Relaxed crystal structures

Mg4TiN4 (P-1), relaxed in r2SCAN+rVV10:
{"group": "P-1", "cell": {"a": 5.414, "b": 5.432, "c": 8.204, "alpha": 70.7, "beta": 83.64, "gamma": 68.88}, "sites": [["Mg", "2i", 0.2273, 0.3237, 0.2956], ["Mg", "2i", 0.2366, 0.5545, 0.9254], ["Mg", "2i", 0.2422, 0.9781, 0.0872], ["Mg", "2i", 0.2544, 0.7403, 0.5028], ["Ti", "2i", 0.2223, 0.1071, 0.7302], ["N", "2i", 0.0062, 0.9144, 0.696], ["N", "2i", 0.0096, 0.3088, 0.8794], ["N", "2i", 0.3407, 0.3196, 0.5267], ["N", "2i", 0.4931, 0.8086, 0.8918]]}

Mg4TiN4 (Cmcm), relaxed in r2SCAN+rVV10:
{"group": "Cmcm", "cell": {"a": 8.425, "b": 7.875, "c": 6.561}, "sites": [["Mg", "8e", 0.1592, 0, 0], ["Mg", "8g", 0.3476, 0.2216, 0.25], ["Ti", "4c", 0, 0.339, 0.25], ["N", "8f", 0, 0.2051, -0.0013], ["N", "8g", 0.2015, 0.4598, 0.25]]}
